Relaxed structures from a DFT study of Hf on Ru's site at the coherent twin boundary on (111) in Ru (Fm-3m)

They can include metastable forms and reference structures, such as a clean host or a free molecule. Learned potentials proposed many of the starting structures, and made any amorphous part.

A guest at one site (HfRu191), relaxed in r2SCAN:
192
Lattice="8.0305 -4.6364 0 0 9.2729 0 0 0 34.8831" pbc="T T T"
Ru 4.015 -2.317 0.032
Ru 6.694 -2.319 0.032
Ru 0.002 0.001 0.028
Ru 2.677 0 0.028
Ru 5.352 0.001 0.028
Ru 1.339 2.318 0.028
Ru 4.015 2.318 0.028
Ru 6.691 2.317 0.032
Ru 0.001 4.636 0.032
Ru 2.677 4.634 0.028
Ru 5.352 4.636 0.032
Ru 1.338 6.956 0.032
Ru 5.354 -3.091 2.23
Ru 8.027 -3.091 2.211
Ru 4.017 -0.776 2.211
Ru 6.688 -0.771 2.221
Ru 2.677 1.545 2.219
Ru 5.357 1.545 2.211
Ru 1.337 3.867 2.211
Ru 4.017 3.867 2.211
Ru 6.696 3.866 2.221
Ru 0 6.182 2.23
Ru 2.677 6.177 2.221
Ru 1.337 8.497 2.211
Ru 6.688 -3.862 4.381
Ru 5.354 -1.55 4.381
Ru 8.026 -1.543 4.389
Ru 1.346 0.777 4.386
Ru 4.008 0.777 4.386
Ru 6.696 0.775 4.381
Ru 2.677 3.082 4.386
Ru 5.358 3.093 4.389
Ru 1.335 5.412 4.381
Ru 4.019 5.412 4.381
Ru 0 7.723 4.381
Ru 2.677 7.722 4.389
Ru 2.677 -0.062 6.539
Ru 1.285 2.349 6.539
Ru 4.069 2.349 6.539
Ru 6.693 -2.306 6.616
Ru 0.015 0.009 6.628
Ru 5.338 0.009 6.628
Ru 8.021 -0.006 6.616
Ru 6.692 2.33 6.616
Ru 2.677 4.619 6.628
Ru 5.364 4.63 6.616
Ru 1.349 6.949 6.616
Ru 4.005 6.949 6.616
Ru 5.354 -3.091 8.762
Ru 7.994 -3.097 8.762
Ru 4.039 -0.802 8.762
Ru 6.693 -0.773 8.762
Hf 2.677 1.545 8.762
Ru 5.391 1.54 8.762
Ru 1.325 3.899 8.762
Ru 4.029 3.899 8.762
Ru 6.691 3.863 8.762
Ru 0 6.182 8.762
Ru 2.677 6.183 8.762
Ru 1.315 8.471 8.762
Ru 6.693 -2.306 10.907
Ru 0.015 0.009 10.895
Ru 5.338 0.009 10.895
Ru 8.021 -0.006 10.907
Ru 6.692 2.33 10.907
Ru 2.677 4.619 10.895
Ru 5.364 4.63 10.907
Ru 1.349 6.949 10.907
Ru 4.005 6.949 10.907
Ru 2.677 -0.062 10.984
Ru 1.285 2.349 10.984
Ru 4.069 2.349 10.984
Ru 6.688 -3.862 13.143
Ru 5.354 -1.55 13.143
Ru 8.026 -1.543 13.134
Ru 1.346 0.777 13.137
Ru 4.008 0.777 13.137
Ru 6.696 0.775 13.143
Ru 2.677 3.082 13.137
Ru 5.358 3.093 13.134
Ru 1.335 5.412 13.143
Ru 4.019 5.412 13.143
Ru 0 7.723 13.143
Ru 2.677 7.722 13.134
Ru 5.354 -3.091 15.293
Ru 8.027 -3.091 15.312
Ru 4.017 -0.776 15.312
Ru 6.688 -0.771 15.303
Ru 2.677 1.545 15.305
Ru 5.357 1.545 15.312
Ru 1.337 3.867 15.312
Ru 4.017 3.867 15.312
Ru 6.696 3.866 15.303
Ru 0 6.182 15.293
Ru 2.677 6.177 15.303
Ru 1.337 8.497 15.312
Ru 4.015 -2.317 17.491
Ru 6.694 -2.319 17.491
Ru 0.002 0.001 17.495
Ru 2.677 0 17.495
Ru 5.352 0.001 17.495
Ru 1.339 2.318 17.495
Ru 4.015 2.318 17.495
Ru 6.691 2.317 17.491
Ru 0.001 4.636 17.491
Ru 2.677 4.634 17.495
Ru 5.352 4.636 17.491
Ru 1.338 6.956 17.491
Ru 6.691 -3.863 19.683
Ru 5.354 -1.546 19.683
Ru 8.029 -1.545 19.68
Ru 1.337 0.772 19.68
Ru 4.016 0.772 19.68
Ru 6.693 0.773 19.683
Ru 2.677 3.092 19.68
Ru 5.355 3.092 19.68
Ru 1.338 5.41 19.683
Ru 4.016 5.41 19.683
Ru 0 7.727 19.683
Ru 2.677 7.726 19.68
Ru 5.354 -3.091 21.845
Ru 1.339 -0.772 21.845
Ru 4.015 -0.772 21.845
Ru 6.692 -0.772 21.845
Ru 0.001 1.546 21.845
Ru 5.353 1.546 21.845
Ru 1.338 3.863 21.845
Ru 4.015 3.863 21.845
Ru 6.693 3.864 21.845
Ru 0 6.182 21.845
Ru 2.677 6.181 21.845
Ru 2.677 1.545 21.851
Ru 4.016 -2.319 24.068
Ru 6.692 -2.318 24.068
Ru 0 0 24.068
Ru 2.677 0 24.067
Ru 5.354 0 24.068
Ru 1.339 2.318 24.067
Ru 4.015 2.318 24.067
Ru 6.693 2.318 24.068
Ru 0 4.637 24.068
Ru 2.677 4.637 24.068
Ru 5.354 4.637 24.068
Ru 1.338 6.954 24.068
Ru 6.692 -3.864 26.203
Ru 2.677 -1.545 26.203
Ru 5.354 -1.545 26.203
Ru 1.339 0.773 26.203
Ru 4.015 0.773 26.203
Ru 6.692 0.773 26.203
Ru 0 3.091 26.203
Ru 2.677 3.091 26.203
Ru 5.354 3.091 26.203
Ru 1.339 5.409 26.203
Ru 4.015 5.409 26.203
Ru 0 7.728 26.203
Ru 4.016 -2.319 28.338
Ru 6.692 -2.318 28.338
Ru 0 0 28.338
Ru 2.677 0 28.34
Ru 5.354 0 28.338
Ru 1.339 2.318 28.34
Ru 4.015 2.318 28.34
Ru 6.693 2.318 28.338
Ru 0 4.637 28.338
Ru 2.677 4.637 28.338
Ru 5.354 4.637 28.338
Ru 1.338 6.954 28.338
Ru 5.354 -3.091 30.562
Ru 1.339 -0.772 30.561
Ru 4.015 -0.772 30.561
Ru 6.692 -0.772 30.562
Ru 0.001 1.546 30.561
Ru 2.677 1.545 30.556
Ru 5.353 1.546 30.561
Ru 1.338 3.863 30.561
Ru 4.015 3.863 30.561
Ru 6.693 3.864 30.562
Ru 0 6.182 30.562
Ru 2.677 6.181 30.562
Ru 6.691 -3.863 32.724
Ru 5.354 -1.546 32.724
Ru 8.029 -1.545 32.726
Ru 1.337 0.772 32.727
Ru 4.016 0.772 32.727
Ru 6.693 0.773 32.724
Ru 2.677 3.092 32.727
Ru 5.355 3.092 32.726
Ru 1.338 5.41 32.724
Ru 4.016 5.41 32.724
Ru 0 7.727 32.724
Ru 2.677 7.726 32.726

A guest at one site (HfRu191), relaxed in r2SCAN:
192
Lattice="8.0305 -4.6364 0 0 9.2729 0 0 0 34.8831" pbc="T T T"
Ru 4.013 -2.317 0.033
Ru 6.691 -2.315 0.021
Ru 0 0 0.027
Ru 2.68 -0.001 0.021
Ru 5.354 0 0.042
Ru 1.339 2.322 0.021
Ru 4.018 2.32 0.033
Ru 6.69 2.316 0.021
Ru 0 4.634 0.033
Ru 2.677 4.636 0.042
Ru 5.35 4.636 0.021
Ru 1.341 6.952 0.021
Ru 5.34 -3.083 2.211
Ru 1.335 -0.771 2.214
Ru 4.016 -0.768 2.219
Ru 6.688 -0.775 2.219
Ru 0 1.542 2.214
Ru 5.358 1.543 2.219
Ru 2.691 1.554 2.211
Ru 1.343 3.862 2.219
Ru 4.015 3.869 2.219
Ru 6.696 3.866 2.214
Ru 0 6.166 2.211
Ru 2.673 6.179 2.219
Ru 6.647 -3.838 4.322
Ru 1.383 0.799 4.322
Ru 0 7.676 4.322
Ru 5.35 -1.558 4.391
Ru 2.652 -1.531 4.414
Ru 4.006 0.782 4.391
Ru 6.705 0.776 4.391
Ru 0 3.062 4.414
Ru 2.681 3.078 4.391
Ru 5.379 3.105 4.414
Ru 1.326 5.412 4.391
Ru 4.024 5.419 4.391
Ru 4.013 -2.317 6.637
Ru 6.658 -2.252 6.623
Hf 0 0 6.562
Ru 2.752 -0.004 6.623
Ru 5.354 0 6.627
Ru 4.017 2.319 6.637
Ru 6.652 2.255 6.623
Ru 1.373 2.385 6.623
Ru 0 4.634 6.637
Ru 2.677 4.636 6.627
Ru 5.279 4.633 6.623
Ru 1.379 6.892 6.623
Ru 5.367 -3.099 8.76
Ru 1.354 -0.782 8.807
Ru 4.017 -0.775 8.777
Ru 6.693 -0.77 8.777
Ru 2.663 1.538 8.76
Ru 5.351 1.545 8.777
Ru 0 1.564 8.807
Ru 1.337 3.866 8.777
Ru 4.014 3.862 8.777
Ru 6.676 3.855 8.807
Ru 0 6.197 8.76
Ru 2.679 6.182 8.777
Ru 4.017 -2.319 10.903
Ru 6.695 -2.305 10.932
Ru 0 0 10.893
Ru 2.687 -0.009 10.932
Ru 5.354 0 10.909
Ru 1.335 2.331 10.932
Ru 4.014 2.317 10.903
Ru 6.679 2.314 10.932
Ru 0 4.638 10.903
Ru 2.677 4.636 10.909
Ru 5.344 4.627 10.932
Ru 1.351 6.951 10.932
Ru 6.689 -3.862 13.143
Ru 2.674 -1.544 13.133
Ru 5.355 -1.548 13.136
Ru 1.341 0.774 13.143
Ru 4.012 0.773 13.136
Ru 6.694 0.776 13.136
Ru 0 3.087 13.133
Ru 2.675 3.088 13.136
Ru 5.357 3.093 13.133
Ru 1.337 5.412 13.136
Ru 4.019 5.409 13.136
Ru 0 7.724 13.143
Ru 5.353 -3.09 15.299
Ru 1.338 -0.773 15.302
Ru 4.015 -0.772 15.306
Ru 6.691 -0.773 15.306
Ru 0 1.546 15.302
Ru 2.678 1.546 15.299
Ru 5.355 1.545 15.306
Ru 1.339 3.863 15.306
Ru 4.015 3.865 15.306
Ru 6.692 3.864 15.302
Ru 0 6.181 15.299
Ru 2.676 6.181 15.306
Ru 4.015 -2.318 17.491
Ru 6.692 -2.318 17.49
Ru 0 0 17.49
Ru 2.677 0 17.49
Ru 5.354 0 17.489
Ru 1.339 2.318 17.49
Ru 4.015 2.318 17.491
Ru 6.692 2.318 17.49
Ru 0 4.637 17.491
Ru 2.677 4.636 17.489
Ru 5.353 4.637 17.49
Ru 1.339 6.954 17.49
Ru 6.692 -3.864 19.678
Ru 2.677 -1.545 19.679
Ru 5.354 -1.546 19.679
Ru 1.338 0.773 19.678
Ru 4.015 0.773 19.679
Ru 6.692 0.773 19.679
Ru 0 3.091 19.679
Ru 2.676 3.09 19.679
Ru 5.354 3.091 19.679
Ru 1.338 5.41 19.679
Ru 4.016 5.409 19.679
Ru 0 7.728 19.678
Ru 5.354 -3.091 21.842
Ru 1.339 -0.773 21.843
Ru 4.015 -0.773 21.842
Ru 6.692 -0.773 21.842
Ru 0 1.546 21.843
Ru 2.677 1.545 21.842
Ru 5.354 1.545 21.842
Ru 1.338 3.864 21.842
Ru 4.015 3.864 21.842
Ru 6.692 3.863 21.843
Ru 0 6.182 21.842
Ru 2.677 6.182 21.842
Ru 4.016 -2.318 24.065
Ru 6.692 -2.319 24.065
Ru 0 0 24.065
Ru 2.677 0 24.065
Ru 5.354 0 24.065
Ru 1.339 2.318 24.065
Ru 4.015 2.318 24.065
Ru 6.692 2.318 24.065
Ru 0 4.637 24.065
Ru 2.677 4.636 24.065
Ru 5.354 4.637 24.065
Ru 1.338 6.955 24.065
Ru 6.692 -3.864 26.201
Ru 2.677 -1.545 26.2
Ru 5.354 -1.545 26.201
Ru 1.338 0.773 26.201
Ru 4.016 0.773 26.201
Ru 6.692 0.772 26.201
Ru 0 3.091 26.2
Ru 2.677 3.091 26.201
Ru 5.354 3.091 26.2
Ru 1.339 5.409 26.201
Ru 4.015 5.409 26.201
Ru 0 7.727 26.201
Ru 4.016 -2.318 28.335
Ru 6.692 -2.319 28.336
Ru 0 0 28.333
Ru 2.677 0 28.336
Ru 5.354 0 28.336
Ru 1.338 2.318 28.336
Ru 4.015 2.318 28.335
Ru 6.692 2.319 28.336
Ru 0 4.637 28.335
Ru 2.677 4.636 28.336
Ru 5.354 4.636 28.336
Ru 1.338 6.955 28.336
Ru 5.351 -3.09 30.56
Ru 1.338 -0.773 30.558
Ru 4.016 -0.772 30.559
Ru 6.691 -0.773 30.559
Ru 0 1.545 30.558
Ru 2.679 1.547 30.56
Ru 5.354 1.544 30.559
Ru 1.34 3.864 30.559
Ru 4.014 3.865 30.559
Ru 6.692 3.864 30.558
Ru 0 6.179 30.56
Ru 2.676 6.181 30.559
Ru 6.691 -3.863 32.721
Ru 2.674 -1.544 32.718
Ru 5.354 -1.546 32.724
Ru 1.339 0.773 32.721
Ru 4.015 0.772 32.724
Ru 6.692 0.774 32.724
Ru 0 3.088 32.718
Ru 2.676 3.091 32.724
Ru 5.356 3.092 32.718
Ru 1.338 5.41 32.724
Ru 4.016 5.409 32.724
Ru 0 7.727 32.721

A guest at one site (HfRu191), relaxed in r2SCAN:
192
Lattice="8.0305 -4.6364 0 0 9.2729 0 0 0 34.8831" pbc="T T T"
Ru 6.682 -2.312 0.026
Ru 0.006 0.004 0.026
Ru 2.671 0.004 0.026
Ru 5.359 0.005 0.023
Ru 8.024 0.002 0.023
Ru 1.338 2.311 0.026
Ru 4.025 2.324 0.026
Ru 6.694 2.312 0.023
Ru 2.683 4.638 0.023
Ru 5.349 4.641 0.023
Ru 1.338 6.943 0.026
Ru 4.014 6.948 0.023
Ru 5.36 -3.079 2.222
Ru 7.988 -3.067 2.151
Ru 6.686 -0.784 2.222
Ru 2.719 1.57 2.151
Ru 5.347 1.557 2.222
Ru 4.022 3.852 2.222
Ru 0.013 6.182 2.222
Ru 2.663 6.182 2.222
Ru 1.338 8.451 2.151
Ru 3.989 -0.758 2.251
Ru 1.338 3.833 2.251
Ru 6.718 3.879 2.251
Ru 5.355 -1.546 4.396
Ru 7.995 -1.485 4.402
Hf 1.338 0.773 4.406
Ru 4.086 0.773 4.402
Ru 6.692 0.773 4.39
Ru 7.996 3.03 4.402
Ru 5.352 3.09 4.396
Ru 2.713 3.152 4.402
Ru 1.338 5.411 4.396
Ru 4.015 5.409 4.39
Ru 6.622 5.41 4.402
Ru 2.712 7.666 4.402
Ru 4.018 -2.295 6.635
Ru 6.716 -2.332 6.618
Ru 5.335 -0.013 6.635
Ru 3.991 2.304 6.618
Ru 6.69 2.341 6.635
Ru 0.021 4.627 6.635
Ru 2.656 4.627 6.635
Ru 5.372 4.623 6.635
Ru 1.338 6.983 6.618
Ru 2.722 -0.026 6.695
Ru 1.338 2.371 6.695
Ru 7.985 4.61 6.695
Ru 5.355 -3.092 8.773
Ru 8.026 -3.089 8.783
Ru 4.023 -0.777 8.784
Ru 6.694 -0.774 8.773
Ru 2.681 1.548 8.783
Ru 5.352 1.545 8.773
Ru 1.338 3.873 8.784
Ru 4.014 3.863 8.773
Ru 6.684 3.859 8.784
Ru 0 6.184 8.773
Ru 2.677 6.184 8.773
Ru 1.338 8.495 8.783
Ru 6.693 -2.319 10.904
Ru 0.003 0.002 10.924
Ru 2.674 0.002 10.924
Ru 5.357 0.005 10.91
Ru 8.025 0.001 10.91
Ru 1.338 2.314 10.924
Ru 4.015 2.318 10.904
Ru 6.695 2.313 10.91
Ru 2.683 4.637 10.91
Ru 5.35 4.641 10.91
Ru 4.013 6.949 10.91
Ru 1.338 6.955 10.904
Ru 2.679 -1.546 13.136
Ru 5.352 -1.544 13.137
Ru 1.338 0.773 13.134
Ru 4.017 0.771 13.136
Ru 6.692 0.773 13.138
Ru 0.001 3.093 13.136
Ru 2.676 3.093 13.136
Ru 5.356 3.092 13.137
Ru 8.028 3.09 13.136
Ru 1.338 5.407 13.137
Ru 4.015 5.409 13.138
Ru 6.69 5.407 13.136
Ru 5.354 -3.09 15.3
Ru 8.029 -3.09 15.301
Ru 4.015 -0.773 15.296
Ru 6.692 -0.773 15.3
Ru 2.679 1.546 15.301
Ru 5.353 1.546 15.3
Ru 1.338 3.864 15.296
Ru 4.016 3.863 15.3
Ru 6.692 3.864 15.296
Ru 0.001 6.182 15.3
Ru 2.676 6.182 15.3
Ru 1.338 8.498 15.301
Ru 4.015 -2.318 17.488
Ru 6.692 -2.318 17.488
Ru 0.001 0 17.488
Ru 2.676 0 17.488
Ru 5.354 0 17.488
Ru 1.338 2.317 17.488
Ru 4.015 2.318 17.488
Ru 6.692 2.318 17.488
Ru 0 4.636 17.488
Ru 2.677 4.636 17.488
Ru 5.354 4.637 17.488
Ru 1.338 6.955 17.488
Ru 6.692 -3.864 19.676
Ru 2.677 -1.546 19.676
Ru 5.353 -1.545 19.676
Ru 1.338 0.773 19.676
Ru 4.016 0.773 19.676
Ru 6.692 0.773 19.676
Ru 0 3.091 19.676
Ru 2.677 3.091 19.676
Ru 5.354 3.091 19.676
Ru 1.338 5.409 19.676
Ru 4.015 5.409 19.676
Ru 0 7.727 19.676
Ru 5.354 -3.091 21.84
Ru 1.338 -0.772 21.839
Ru 4.015 -0.773 21.839
Ru 6.692 -0.773 21.84
Ru 0 1.545 21.839
Ru 2.676 1.545 21.839
Ru 5.353 1.545 21.84
Ru 1.338 3.864 21.839
Ru 4.015 3.863 21.84
Ru 6.692 3.864 21.839
Ru 0 6.182 21.84
Ru 2.677 6.182 21.84
Ru 4.015 -2.318 24.062
Ru 6.692 -2.318 24.063
Ru 0 0 24.062
Ru 2.677 0 24.062
Ru 5.354 0 24.062
Ru 1.338 2.318 24.062
Ru 4.016 2.319 24.063
Ru 6.692 2.318 24.062
Ru 0 4.636 24.062
Ru 2.677 4.636 24.062
Ru 5.354 4.637 24.062
Ru 1.338 6.954 24.063
Ru 6.692 -3.864 26.198
Ru 2.677 -1.545 26.198
Ru 5.354 -1.546 26.197
Ru 1.338 0.773 26.196
Ru 4.015 0.773 26.198
Ru 6.692 0.773 26.197
Ru 0 3.091 26.198
Ru 2.677 3.091 26.198
Ru 5.354 3.091 26.197
Ru 1.338 5.409 26.197
Ru 4.015 5.409 26.197
Ru 0 7.727 26.198
Ru 4.015 -2.319 28.332
Ru 6.69 -2.317 28.334
Ru 2.678 -0.001 28.333
Ru 5.354 0.001 28.332
Ru 1.338 2.32 28.333
Ru 4.017 2.319 28.334
Ru 6.692 2.318 28.332
Ru -0.001 4.637 28.332
Ru 2.678 4.637 28.332
Ru 5.353 4.637 28.332
Ru 8.029 4.636 28.333
Ru 1.338 6.952 28.334
Ru 5.354 -3.092 30.556
Ru 1.338 -0.773 30.553
Ru 4.013 -0.772 30.553
Ru 6.693 -0.773 30.556
Ru 0 1.545 30.553
Ru 2.677 1.545 30.553
Ru 5.353 1.545 30.556
Ru 1.338 3.862 30.553
Ru 4.014 3.864 30.556
Ru 6.694 3.865 30.553
Ru 0 6.183 30.556
Ru 2.677 6.183 30.556
Ru 2.68 -1.547 32.713
Ru 5.35 -1.544 32.723
Ru 1.338 0.773 32.718
Ru 4.018 0.771 32.713
Ru 6.692 0.773 32.734
Ru 0 3.094 32.713
Ru 2.677 3.094 32.713
Ru 5.357 3.093 32.723
Ru 8.028 3.089 32.713
Ru 1.338 5.405 32.723
Ru 4.015 5.409 32.734
Ru 6.689 5.407 32.713

A guest at one site (HfRu191), relaxed in r2SCAN:
192
Lattice="8.0305 -4.6364 0 0 9.2729 0 0 0 34.8831" pbc="T T T"
Ru 6.702 -2.308 0.032
Ru 8.026 -0.013 0.032
Ru 6.683 2.329 0.032
Ru 5.358 4.623 0.032
Ru 1.352 6.958 0.032
Ru 4.002 6.958 0.032
Ru 0.024 0.014 0.052
Ru 5.329 0.014 0.052
Ru 2.677 4.608 0.052
Ru 5.354 -3.091 2.231
Ru 7.959 -3.09 2.232
Ru 4.05 -0.835 2.232
Ru 6.691 -0.772 2.233
Hf 2.677 1.545 2.231
Ru 5.426 1.547 2.232
Ru 1.302 3.925 2.232
Ru 4.052 3.925 2.232
Ru 6.693 3.864 2.233
Ru 0 6.182 2.231
Ru 2.677 6.181 2.233
Ru 1.303 8.437 2.232
Ru 2.677 -1.516 4.379
Ru 5.361 -1.533 4.407
Ru 6.685 0.76 4.407
Ru 0.026 3.076 4.379
Ru 5.328 3.076 4.379
Ru 8.023 3.103 4.407
Ru 1.353 5.409 4.407
Ru 4.001 5.409 4.407
Ru 6.699 5.397 4.407
Ru 1.295 0.747 4.482
Ru 4.059 0.747 4.482
Ru 2.677 3.142 4.482
Ru 4.025 -2.32 6.642
Ru 6.686 -2.325 6.642
Ru 2.677 0.01 6.636
Ru 5.364 -0.006 6.638
Ru 1.347 2.313 6.636
Ru 4.007 2.313 6.636
Ru 6.699 2.311 6.642
Ru 0.003 4.646 6.642
Ru 2.677 4.648 6.638
Ru 5.351 4.646 6.642
Ru 8.021 4.631 6.638
Ru 1.329 6.953 6.642
Ru 5.354 -3.091 8.767
Ru 8.03 -3.091 8.779
Ru 4.016 -0.774 8.779
Ru 6.695 -0.775 8.773
Ru 2.677 1.545 8.776
Ru 5.355 1.546 8.779
Ru 1.338 3.864 8.779
Ru 4.016 3.864 8.779
Ru 6.689 3.862 8.773
Ru 0 6.182 8.767
Ru 2.677 6.186 8.773
Ru 1.338 8.499 8.779
Ru 4.016 -2.316 10.914
Ru 6.694 -2.32 10.914
Ru 2.677 -0.002 10.911
Ru 5.356 -0.001 10.906
Ru 1.337 2.319 10.911
Ru 4.017 2.319 10.911
Ru 6.691 2.317 10.914
Ru 0.002 4.636 10.914
Ru 2.677 4.639 10.906
Ru 5.352 4.636 10.914
Ru 8.028 4.635 10.906
Ru 1.338 6.957 10.914
Ru 6.691 -3.863 13.134
Ru 2.677 -1.546 13.131
Ru 5.353 -1.547 13.134
Ru 1.339 0.773 13.134
Ru 4.015 0.773 13.134
Ru 6.693 0.774 13.134
Ru 0 3.091 13.131
Ru 2.677 3.09 13.134
Ru 5.354 3.091 13.131
Ru 1.337 5.409 13.134
Ru 4.016 5.409 13.134
Ru 0 7.726 13.134
Ru 5.354 -3.091 15.296
Ru 1.338 -0.772 15.297
Ru 4.016 -0.772 15.297
Ru 6.692 -0.773 15.298
Ru 0 1.545 15.297
Ru 2.677 1.545 15.294
Ru 5.354 1.545 15.297
Ru 1.339 3.864 15.297
Ru 4.015 3.864 15.297
Ru 6.693 3.864 15.298
Ru 0 6.182 15.296
Ru 2.677 6.181 15.298
Ru 4.015 -2.318 17.485
Ru 6.693 -2.318 17.485
Ru 0 0 17.485
Ru 2.677 0 17.485
Ru 5.354 0 17.485
Ru 1.338 2.318 17.485
Ru 4.015 2.318 17.485
Ru 6.692 2.318 17.485
Ru 0 4.636 17.485
Ru 2.677 4.636 17.485
Ru 5.354 4.636 17.485
Ru 1.339 6.955 17.485
Ru 6.692 -3.864 19.673
Ru 2.677 -1.546 19.673
Ru 5.354 -1.545 19.673
Ru 1.338 0.773 19.673
Ru 4.015 0.773 19.673
Ru 6.692 0.772 19.673
Ru 0 3.091 19.673
Ru 2.677 3.091 19.673
Ru 5.354 3.091 19.673
Ru 1.339 5.409 19.673
Ru 4.015 5.409 19.673
Ru 0 7.728 19.673
Ru 5.354 -3.091 21.837
Ru 1.339 -0.773 21.837
Ru 4.015 -0.773 21.837
Ru 6.692 -0.773 21.836
Ru 0 1.546 21.837
Ru 2.677 1.545 21.837
Ru 5.354 1.546 21.837
Ru 1.338 3.864 21.837
Ru 4.015 3.864 21.837
Ru 6.692 3.864 21.836
Ru 0 6.182 21.837
Ru 2.677 6.182 21.836
Ru 4.015 -2.318 24.059
Ru 6.692 -2.318 24.059
Ru 0 0 24.059
Ru 2.677 -0.001 24.06
Ru 5.353 0 24.059
Ru 1.338 2.319 24.06
Ru 4.016 2.319 24.06
Ru 6.692 2.318 24.059
Ru 0 4.636 24.059
Ru 2.677 4.636 24.059
Ru 5.354 4.636 24.059
Ru 1.339 6.955 24.059
Ru 6.692 -3.863 26.195
Ru 5.353 -1.546 26.195
Ru 8.029 -1.545 26.196
Ru 1.338 0.773 26.194
Ru 4.015 0.773 26.194
Ru 6.692 0.773 26.195
Ru 2.677 3.091 26.194
Ru 5.355 3.092 26.196
Ru 1.338 5.409 26.195
Ru 4.016 5.409 26.195
Ru 0 7.727 26.195
Ru 2.677 7.726 26.196
Ru 4.015 -2.316 28.331
Ru 6.694 -2.319 28.331
Ru 0.002 0.001 28.328
Ru 2.677 -0.001 28.329
Ru 5.351 0.001 28.328
Ru 1.337 2.319 28.329
Ru 4.017 2.319 28.329
Ru 6.69 2.318 28.331
Ru 0.001 4.635 28.331
Ru 2.677 4.634 28.328
Ru 5.352 4.635 28.331
Ru 1.339 6.957 28.331
Ru 8.028 -3.092 30.546
Ru 4.018 -0.774 30.546
Ru 5.356 1.544 30.546
Ru 1.338 3.867 30.546
Ru 4.015 3.867 30.546
Ru 1.336 8.499 30.546
Ru 5.354 -3.091 30.567
Ru 6.689 -0.771 30.558
Ru 2.677 1.545 30.551
Ru 6.696 3.866 30.558
Ru 0 6.182 30.567
Ru 2.677 6.178 30.558
Ru 6.689 -3.858 32.718
Ru 5.351 -1.551 32.718
Ru 8.021 -1.54 32.717
Ru 1.344 0.776 32.717
Ru 4.009 0.776 32.717
Ru 6.695 0.778 32.718
Ru 2.677 3.084 32.717
Ru 5.363 3.096 32.717
Ru 1.332 5.409 32.718
Ru 4.022 5.409 32.718
Ru 0.003 7.722 32.718
Ru 2.677 7.716 32.717
Ru 2.677 -0.049 34.848
Ru 1.296 2.343 34.848
Ru 4.058 2.343 34.848
